Relaxed surfaces of Ce2H4Se (R-3m)

Miller indices refer to the conventional cell with roughly a = 3.9 Å, c = 22.1 Å. A slab's termination, or an adsorbate's site, needn't be the most stable one. Unless it was free, the lattice is the bulk crystal's, which may come from another functional.

A (0001) slab (8 Ce, 16 H and 4 Se atoms, net moment 4 μB), relaxed in r2SCAN:
28
Lattice="3.9981 0 0 0 6.897 0 0 0 29.1698" pbc="T T F"
H 0 0.244 7.823
H 1.999 3.692 7.823
H 0 2.539 8.598
H 1.999 5.987 8.598
Ce 1.999 1.397 8.808
Ce 0 4.845 8.808
Se 0 0.234 10.846
Se 1.999 3.683 10.846
Ce 0 2.522 12.883
Ce 1.999 5.971 12.883
H 1.999 1.379 13.09
H 0 4.828 13.09
H 0 0.215 13.904
H 1.999 3.664 13.904
H 0 2.486 15.271
H 1.999 5.935 15.271
H 1.999 1.323 16.079
H 0 4.771 16.079
Ce 0 0.179 16.291
Ce 1.999 3.628 16.291
Se 0 2.469 18.326
Se 1.999 5.917 18.326
Ce 1.999 1.313 20.359
Ce 0 4.761 20.359
H 0 0.168 20.561
H 1.999 3.617 20.561
H 0 2.467 21.348
H 1.999 5.916 21.348

A (10-11) slab (8 Ce, 16 H and 4 Se atoms), relaxed in r2SCAN:
28
Lattice="3.9981 0 0 -1.999 7.5592 0 0 0 29.6914" pbc="T T F"
H 2 5.691 7.955
Ce -0.002 6.282 9.026
H 0.01 4.054 9.522
Se 0.001 0.929 9.655
H 2.01 5.486 10.301
Ce 2.009 3.104 10.554
H 0.007 6.439 11.246
H 0.007 3.41 11.694
Ce 2.005 6.856 12.326
H 2.004 4.471 12.654
Se 1.999 1.473 13.133
H 0.001 6.02 13.612
Ce 0.006 3.654 13.959
H 1.996 7.002 14.64
H 2.006 4.038 15.052
Ce -0.003 7.388 15.733
H 0.002 5.022 16.08
Se 0.003 2.009 16.559
H 1.998 6.569 17.038
Ce 1.997 4.186 17.365
H 1.995 0.068 18
H -0.002 4.598 18.446
Ce -0.009 0.379 19.137
H 1.995 5.556 19.391
Se 1.995 2.556 20.035
H -0.004 6.986 20.17
Ce -0.023 4.76 20.667
H 1.983 5.348 21.741

A (10-10) slab (36 Ce, 72 H and 18 Se atoms), relaxed in r2SCAN:
126
Lattice="7.9721 0 0 -3.8355 22.4402 0 0 0 28.2597" pbc="T T F"
H -1.93 12.483 7.934
H 2.055 12.454 7.943
Se 0.058 7.643 9.054
H 4.047 10.485 9.065
Ce 4.047 12.875 9.074
Ce 0.064 12.958 9.069
H 0.096 19.936 9.085
H 4.083 19.939 9.086
H 0.049 10.707 9.272
Se -1.941 15 10.019
Se 2.079 14.994 10.014
Ce 1.935 9.602 10.139
Ce 6.13 9.599 10.134
H -1.92 11.951 10.22
H 2.038 11.956 10.217
Ce -1.895 20.377 10.221
Ce 2.089 20.374 10.22
H 5.902 4.827 10.271
H 2.078 18.097 10.345
H 2.025 4.61 10.365
H -1.905 18.102 10.357
Se 3.938 0.024 11.174
Se 7.929 0.03 11.164
Ce -0.016 5.483 11.189
H 4.031 9.542 11.184
Ce 0.08 17.009 11.238
Ce 4.063 17.013 11.24
H 0.041 9.811 11.338
H 4.045 12.688 11.292
H 0.059 12.777 11.284
Ce 3.962 5.324 11.398
H 0.093 19.396 11.353
H 4.078 19.401 11.353
H 3.985 3.09 11.506
H -0.045 3.174 11.492
Ce 1.954 2.093 12.348
Se 5.976 7.504 12.343
Ce 5.956 2.055 12.366
Se 2.025 7.505 12.363
H 2.041 10.568 12.38
H 6.012 10.562 12.386
Ce -1.933 12.989 12.432
Ce 2.052 12.989 12.439
H -1.911 17.132 12.407
H 2.072 17.139 12.409
H -1.896 20.206 12.433
H 2.091 20.2 12.433
H 5.909 4.444 12.531
H 2.068 4.454 12.595
H -0.029 2.187 13.548
H 3.956 2.198 13.544
H 0.011 5.319 13.534
Ce 4.028 9.534 13.521
H 0.081 18.032 13.516
H 4.069 18.034 13.518
H 3.99 5.294 13.617
Ce 0.016 9.537 13.578
H 0.04 11.955 13.58
H 4.041 11.958 13.584
Se 0.066 14.999 13.567
Se 4.052 14.996 13.565
Ce 0.096 20.456 13.559
Ce 4.084 20.458 13.56
H 2.027 9.745 14.645
Se 1.953 0.046 14.689
Se 5.939 0.037 14.691
H 1.962 3.079 14.679
H 5.967 3.08 14.673
Ce 1.985 5.503 14.745
Ce 6 5.494 14.683
H 6.006 9.714 14.726
H -1.941 12.845 14.708
H 2.043 12.849 14.714
Ce -1.922 17.022 14.695
Ce 2.064 17.019 14.694
H -1.901 19.441 14.724
H 2.085 19.44 14.725
H 0.11 10.592 15.707
H 3.964 10.579 15.697
Ce -0.029 2.047 15.825
Ce 3.959 2.046 15.82
H 0.07 17.278 15.824
H 4.057 17.277 15.824
H 0.099 20.347 15.838
H 4.082 20.348 15.838
H 0.004 4.472 15.875
H 3.974 4.468 15.88
Se 0.033 7.529 15.914
Se 3.99 7.528 15.898
Ce 0.041 12.968 15.902
Ce 4.046 12.959 15.904
H 2.031 11.937 16.742
H -1.948 11.864 16.773
H 5.984 5.215 16.921
Ce 2.026 9.705 16.866
H -1.92 18.071 16.901
H 2.066 18.074 16.901
H 5.95 2.254 16.969
H 1.965 2.351 16.968
Ce -1.899 20.462 17.006
Ce 2.087 20.463 17.007
H 1.992 5.505 17.083
Ce 5.999 9.553 17.07
Se -1.926 15.003 17.095
Se 2.063 15.001 17.091
H 3.957 10.325 17.946
H 0.088 19.371 17.887
H 4.069 19.372 17.887
H -0.035 3.078 18.035
H 3.977 3.081 18.04
H 0.084 10.283 17.956
Ce 0.082 17.091 18.044
Ce 4.066 17.092 18.044
Ce -0.102 5.429 18.131
Ce 4.09 5.434 18.121
Se 3.936 0.037 18.235
Se 7.958 0.036 18.24
H 5.97 4.324 18.986
Ce 5.965 2.072 19.184
Ce 1.982 2.156 19.186
H 1.989 4.546 19.196
Se 5.981 7.388 19.205
H -1.914 17.535 19.188
H 2.072 17.534 19.19
H -0.017 2.58 20.311
H 3.973 2.559 20.32
